Relaxed structures: P4/mmm FePt(001) on P-3m1 Sm2O2Se(01-11)

8 cells of FePt(001) on 2 of Sm2O2Se(01-11), with [110] along [2-1-10]; the film is strained by +1.8% and +0.1% in the plane and −1.0% along its normal. The learned potential PET-MAD placed the film on the substrate, for up to three pairs of terminations. DFT then relaxed up to 6 Å on each side of the interface, with the rest of the substrate held and the rest of the film rigid, and the same atoms of each slab alone.

The interface (32 Fe, 24 O, 32 Pt, 12 Se and 24 Sm atoms), relaxed in r2SCAN+rVV10:
124
Lattice="3.9268 0 0 0 15.439 0 0 0 44.8" pbc="T T F"
O 3.926 3.087 6.993
O 1.962 10.806 6.993
Se 1.963 7.395 7.412
Se 0 15.115 7.412
Sm 1.962 2.127 7.515
Sm 3.925 9.847 7.515
Sm 3.926 5.106 7.87
Sm 1.962 12.826 7.87
O 1.963 4.166 8.566
O 3.926 11.886 8.566
O 1.965 1.567 9.684
O 0.001 9.287 9.684
Sm 3.926 0.562 10.354
Sm 1.963 8.282 10.354
Se 3.925 5.965 10.57
Se 1.962 13.685 10.57
Sm 1.965 3.622 10.711
Sm 0.001 11.341 10.711
O 0.002 2.641 11.386
O 1.965 10.36 11.386
O 0 0.104 12.579
O 1.963 7.823 12.579
Sm 0 6.793 13.336
Sm 1.963 14.512 13.336
Se 1.963 4.494 13.471
Se 0 12.214 13.471
Sm 0 2.196 13.606
Sm 1.963 9.915 13.606
O 1.963 1.165 14.363
O 0 8.885 14.363
O 0 6.325 15.632
O 1.963 14.045 15.632
Sm 1.963 5.295 16.389
Sm 0 13.014 16.389
Se 0 2.996 16.524
Se 1.963 10.716 16.524
Sm 1.963 0.698 16.659
Sm 0 8.417 16.659
O 1.963 7.387 17.416
O 0 15.106 17.416
O 1.968 4.835 18.674
O 3.922 12.554 18.674
Sm 0.008 3.802 19.421
Sm 1.955 11.522 19.422
Se 1.974 1.49 19.601
Se 3.916 9.21 19.601
Sm 1.963 6.926 19.704
Sm 0 14.646 19.704
O 0.002 5.917 20.418
O 1.961 13.637 20.418
O 0.038 3.33 21.679
O 1.926 11.05 21.68
Sm 2.015 2.329 22.509
Sm 3.876 10.049 22.511
Sm 0.084 5.385 22.695
Sm 1.88 13.105 22.695
Se 0.014 -0.001 22.864
Se 1.95 7.718 22.86
O 2.001 4.442 23.58
O 3.892 12.163 23.579
Fe 1.016 3.425 25.218
Fe 0.822 7.491 25.184
Fe 0.957 11.141 25.219
Fe 1.153 15.212 25.184
Fe 3.116 1.502 25.251
Fe 2.94 5.315 25.315
Fe 2.785 9.223 25.254
Fe 2.963 13.031 25.311
Pt 2.975 3.434 27.041
Pt 0.958 5.398 26.992
Pt 2.901 7.308 27.022
Pt 2.927 11.154 27.042
Pt 1.017 13.117 26.99
Pt 3.002 15.028 27.02
Pt 1.042 1.521 27.078
Pt 0.933 9.24 27.08
Fe 2.987 1.523 28.888
Fe 0.999 3.487 28.873
Fe 2.936 5.378 28.869
Fe 0.958 7.286 28.873
Fe 2.914 9.243 28.888
Fe 0.976 11.207 28.873
Fe 2.965 13.099 28.868
Fe 1.017 15.006 28.872
Pt 0.987 1.524 30.709
Pt 2.951 3.454 30.709
Pt 0.987 5.384 30.709
Pt 2.951 7.314 30.709
Pt 0.987 9.244 30.709
Pt 2.951 11.174 30.709
Pt 0.987 13.104 30.709
Pt 2.951 15.034 30.709
Fe 2.951 1.524 32.545
Fe 0.987 3.454 32.545
Fe 2.951 5.384 32.545
Fe 0.987 7.314 32.545
Fe 2.951 9.244 32.545
Fe 0.987 11.174 32.545
Fe 2.951 13.104 32.545
Fe 0.987 15.034 32.545
Pt 0.987 1.524 34.38
Pt 2.951 3.454 34.38
Pt 0.987 5.384 34.38
Pt 2.951 7.314 34.38
Pt 0.987 9.244 34.38
Pt 2.951 11.174 34.38
Pt 0.987 13.104 34.38
Pt 2.951 15.034 34.38
Fe 2.951 1.524 36.215
Fe 0.987 3.454 36.215
Fe 2.951 5.384 36.215
Fe 0.987 7.314 36.215
Fe 2.951 9.244 36.215
Fe 0.987 11.174 36.215
Fe 2.951 13.104 36.215
Fe 0.987 15.034 36.215
Pt 0.987 1.524 38.05
Pt 2.951 3.454 38.05
Pt 0.987 5.384 38.05
Pt 2.951 7.314 38.05
Pt 0.987 9.244 38.05
Pt 2.951 11.174 38.05
Pt 0.987 13.104 38.05
Pt 2.951 15.034 38.05

The slab of P-3m1 Sm2O2Se(01-11) alone (24 O, 12 Se and 24 Sm atoms), relaxed in r2SCAN+rVV10:
60
Lattice="3.9268 0 0 0 15.439 0 0 0 30.24" pbc="T T F"
O 3.926 3.087 7.112
O 1.962 10.806 7.112
Se 1.963 7.395 7.531
Se 0 15.115 7.531
Sm 1.962 2.127 7.634
Sm 3.925 9.847 7.634
Sm 3.926 5.106 7.99
Sm 1.962 12.826 7.99
O 1.963 4.166 8.685
O 3.926 11.886 8.685
O 1.965 1.567 9.803
O 0.001 9.287 9.803
Sm 3.926 0.562 10.473
Sm 1.963 8.282 10.473
Se 3.925 5.965 10.689
Se 1.962 13.685 10.689
Sm 1.965 3.622 10.83
Sm 0.001 11.341 10.83
O 0.002 2.641 11.505
O 1.965 10.36 11.505
O 0 0.104 12.698
O 1.963 7.823 12.698
Sm 0 6.793 13.455
Sm 1.963 14.512 13.455
Se 1.963 4.494 13.59
Se 0 12.214 13.59
Sm 0 2.196 13.725
Sm 1.963 9.915 13.725
O 1.963 1.165 14.482
O 0 8.885 14.482
O 0 6.325 15.751
O 1.963 14.045 15.751
Sm 1.963 5.295 16.508
Sm 0 13.014 16.508
Se 0 2.996 16.643
Se 1.963 10.716 16.643
Sm 1.963 0.698 16.778
Sm 0 8.417 16.778
O 1.963 7.387 17.535
O 0 15.106 17.535
O 1.963 4.845 18.8
O 0 12.565 18.8
Sm 0 3.813 19.513
Sm 1.964 11.532 19.514
Se 1.964 1.495 19.665
Se 0 9.214 19.665
Sm 1.963 6.925 19.872
Sm 0 14.645 19.872
O 0 5.894 20.598
O 1.963 13.614 20.598
O 0 3.275 21.731
O 1.963 10.995 21.731
Sm 1.963 2.287 22.478
Sm 0 10.007 22.478
Se 0 0.026 22.936
Sm 0 5.336 22.853
Se 1.964 7.746 22.936
Sm 1.964 13.055 22.853
O 1.963 4.326 23.423
O 0 12.046 23.423

The strained slab of P4/mmm FePt(001) alone (32 Fe and 32 Pt atoms), relaxed in r2SCAN+rVV10:
64
Lattice="3.9268 0 0 0 15.439 0 0 0 25.92" pbc="T T F"
Fe 2.953 1.823 6.568
Fe 0.99 3.753 6.568
Fe 2.953 5.682 6.568
Fe 0.99 7.612 6.568
Fe 2.953 9.542 6.568
Fe 0.99 11.472 6.568
Fe 2.953 13.402 6.568
Fe 0.99 15.332 6.568
Pt 0.989 1.823 8.364
Pt 2.953 3.753 8.364
Pt 0.989 5.683 8.364
Pt 2.953 7.612 8.364
Pt 0.989 9.542 8.364
Pt 2.953 11.472 8.364
Pt 0.989 13.402 8.364
Pt 2.953 15.332 8.364
Fe 2.953 1.823 10.21
Fe 0.99 3.753 10.21
Fe 2.953 5.683 10.21
Fe 0.99 7.613 10.21
Fe 2.953 9.542 10.21
Fe 0.99 11.472 10.21
Fe 2.953 13.402 10.21
Fe 0.99 15.332 10.21
Pt 0.989 1.823 12.042
Pt 2.953 3.753 12.042
Pt 0.989 5.683 12.042
Pt 2.953 7.613 12.042
Pt 0.989 9.542 12.042
Pt 2.953 11.472 12.042
Pt 0.989 13.402 12.042
Pt 2.953 15.332 12.042
Fe 2.953 1.823 13.878
Fe 0.989 3.753 13.878
Fe 2.953 5.683 13.878
Fe 0.989 7.613 13.878
Fe 2.953 9.542 13.878
Fe 0.989 11.472 13.878
Fe 2.953 13.402 13.878
Fe 0.989 15.332 13.878
Pt 0.989 1.823 15.713
Pt 2.953 3.753 15.713
Pt 0.989 5.683 15.713
Pt 2.953 7.613 15.713
Pt 0.989 9.542 15.713
Pt 2.953 11.472 15.713
Pt 0.989 13.402 15.713
Pt 2.953 15.332 15.713
Fe 2.953 1.823 17.548
Fe 0.989 3.753 17.548
Fe 2.953 5.683 17.548
Fe 0.989 7.613 17.548
Fe 2.953 9.542 17.548
Fe 0.989 11.472 17.548
Fe 2.953 13.402 17.548
Fe 0.989 15.332 17.548
Pt 0.989 1.823 19.384
Pt 2.953 3.753 19.384
Pt 0.989 5.683 19.384
Pt 2.953 7.613 19.384
Pt 0.989 9.542 19.384
Pt 2.953 11.472 19.384
Pt 0.989 13.402 19.384
Pt 2.953 15.332 19.384

The interface (32 Fe, 24 O, 32 Pt, 12 Se and 24 Sm atoms), relaxed in r2SCAN+rVV10:
124
Lattice="3.9268 0 0 0 15.439 0 0 0 44.8" pbc="T T F"
O 3.926 3.087 6.94
O 1.962 10.806 6.94
Se 1.963 7.395 7.359
Se 0 15.115 7.359
Sm 1.962 2.127 7.463
Sm 3.925 9.847 7.463
Sm 3.926 5.106 7.818
Sm 1.962 12.826 7.818
O 1.963 4.166 8.514
O 3.926 11.886 8.514
O 1.965 1.567 9.631
O 0.001 9.287 9.631
Sm 3.926 0.562 10.302
Sm 1.963 8.282 10.302
Se 3.925 5.965 10.518
Se 1.962 13.685 10.518
Sm 1.965 3.622 10.659
Sm 0.001 11.341 10.659
O 0.002 2.641 11.334
O 1.965 10.36 11.334
O 0 0.104 12.527
O 1.963 7.823 12.527
Sm 0 6.793 13.284
Sm 1.963 14.512 13.284
Se 1.963 4.494 13.418
Se 0 12.214 13.418
Sm 0 2.196 13.553
Sm 1.963 9.915 13.553
O 1.963 1.165 14.31
O 0 8.885 14.31
O 0 6.325 15.58
O 1.963 14.045 15.58
Sm 1.963 5.295 16.337
Sm 0 13.014 16.337
Se 0 2.996 16.471
Se 1.963 10.716 16.471
Sm 1.963 0.698 16.606
Sm 0 8.417 16.606
O 1.963 7.387 17.363
O 0 15.106 17.363
O 1.978 4.839 18.616
O 3.912 12.559 18.616
Sm 0.021 3.807 19.368
Sm 1.943 11.526 19.368
Se 1.976 1.495 19.55
Se 3.914 9.215 19.549
Sm 1.977 6.941 19.636
Sm 3.912 14.66 19.636
O 0.017 5.949 20.36
O 1.946 13.668 20.36
O 0.079 3.315 21.588
O 1.883 11.035 21.587
Sm 2.036 2.39 22.447
Sm 3.853 10.109 22.446
Sm 0.104 5.451 22.618
Sm 1.859 13.169 22.618
Se 3.926 0.087 22.849
Se 1.963 7.807 22.848
O 2.076 4.518 23.125
O 3.813 12.237 23.125
Pt 2.927 1.038 25.231
Pt 2.949 8.758 25.229
Pt 0.936 2.935 25.333
Pt 2.878 4.838 25.347
Pt 0.975 6.818 25.284
Pt 1.014 10.655 25.334
Pt 2.998 12.558 25.349
Pt 0.974 14.537 25.283
Fe 1.004 1.014 27.04
Fe 2.97 6.799 27.035
Fe 0.946 8.735 27.04
Fe 2.906 14.519 27.036
Fe 2.907 2.902 27.068
Fe 0.881 4.913 27.056
Fe 2.969 10.619 27.068
Fe 1.069 12.634 27.056
Pt 2.94 1.007 28.902
Pt 0.966 2.945 28.899
Pt 2.922 4.87 28.912
Pt 0.977 6.806 28.903
Pt 2.935 8.726 28.902
Pt 0.983 10.664 28.899
Pt 2.954 12.59 28.912
Pt 0.972 14.525 28.904
Fe 0.975 1.012 30.725
Fe 2.938 2.942 30.725
Fe 0.975 4.872 30.725
Fe 2.938 6.802 30.725
Fe 0.975 8.732 30.725
Fe 2.938 10.662 30.725
Fe 0.975 12.591 30.725
Fe 2.938 14.521 30.725
Pt 2.938 1.012 32.56
Pt 0.975 2.942 32.56
Pt 2.938 4.872 32.56
Pt 0.975 6.802 32.56
Pt 2.938 8.732 32.56
Pt 0.975 10.662 32.56
Pt 2.938 12.591 32.56
Pt 0.975 14.521 32.56
Fe 0.975 1.012 34.396
Fe 2.938 2.942 34.396
Fe 0.975 4.872 34.396
Fe 2.938 6.802 34.396
Fe 0.975 8.732 34.396
Fe 2.938 10.662 34.396
Fe 0.975 12.591 34.396
Fe 2.938 14.521 34.396
Pt 2.938 1.012 36.231
Pt 0.975 2.942 36.231
Pt 2.938 4.872 36.231
Pt 0.975 6.802 36.231
Pt 2.938 8.732 36.231
Pt 0.975 10.662 36.231
Pt 2.938 12.591 36.231
Pt 0.975 14.521 36.231
Fe 0.975 1.012 38.066
Fe 2.938 2.942 38.066
Fe 0.975 4.872 38.066
Fe 2.938 6.802 38.066
Fe 0.975 8.732 38.066
Fe 2.938 10.662 38.066
Fe 0.975 12.591 38.066
Fe 2.938 14.521 38.066

The strained slab of P4/mmm FePt(001) alone (32 Fe and 32 Pt atoms), relaxed in r2SCAN+rVV10:
64
Lattice="3.9268 0 0 0 15.439 0 0 0 25.92" pbc="T T F"
Pt 2.936 1.036 6.612
Pt 0.973 2.966 6.612
Pt 2.936 4.896 6.612
Pt 0.973 6.826 6.612
Pt 2.936 8.756 6.612
Pt 0.973 10.686 6.612
Pt 2.936 12.616 6.612
Pt 0.973 14.546 6.612
Fe 0.973 1.036 8.349
Fe 2.936 2.966 8.349
Fe 0.973 4.896 8.349
Fe 2.936 6.826 8.349
Fe 0.973 8.756 8.349
Fe 2.936 10.686 8.349
Fe 0.973 12.616 8.349
Fe 2.936 14.545 8.349
Pt 2.936 1.036 10.219
Pt 0.973 2.966 10.219
Pt 2.936 4.896 10.219
Pt 0.973 6.826 10.219
Pt 2.936 8.756 10.219
Pt 0.973 10.686 10.219
Pt 2.936 12.616 10.219
Pt 0.973 14.545 10.219
Fe 0.973 1.036 12.042
Fe 2.936 2.966 12.042
Fe 0.973 4.896 12.042
Fe 2.936 6.826 12.042
Fe 0.973 8.756 12.042
Fe 2.936 10.686 12.042
Fe 0.973 12.616 12.042
Fe 2.936 14.545 12.042
Pt 2.936 1.036 13.878
Pt 0.973 2.966 13.878
Pt 2.936 4.896 13.878
Pt 0.973 6.826 13.878
Pt 2.936 8.756 13.878
Pt 0.973 10.686 13.878
Pt 2.936 12.616 13.878
Pt 0.973 14.545 13.878
Fe 0.973 1.036 15.713
Fe 2.936 2.966 15.713
Fe 0.973 4.896 15.713
Fe 2.936 6.826 15.713
Fe 0.973 8.756 15.713
Fe 2.936 10.686 15.713
Fe 0.973 12.616 15.713
Fe 2.936 14.545 15.713
Pt 2.936 1.036 17.548
Pt 0.973 2.966 17.548
Pt 2.936 4.896 17.548
Pt 0.973 6.826 17.548
Pt 2.936 8.756 17.548
Pt 0.973 10.686 17.548
Pt 2.936 12.616 17.548
Pt 0.973 14.545 17.548
Fe 0.973 1.036 19.384
Fe 2.936 2.966 19.384
Fe 0.973 4.896 19.384
Fe 2.936 6.826 19.384
Fe 0.973 8.756 19.384
Fe 2.936 10.686 19.384
Fe 0.973 12.616 19.384
Fe 2.936 14.545 19.384
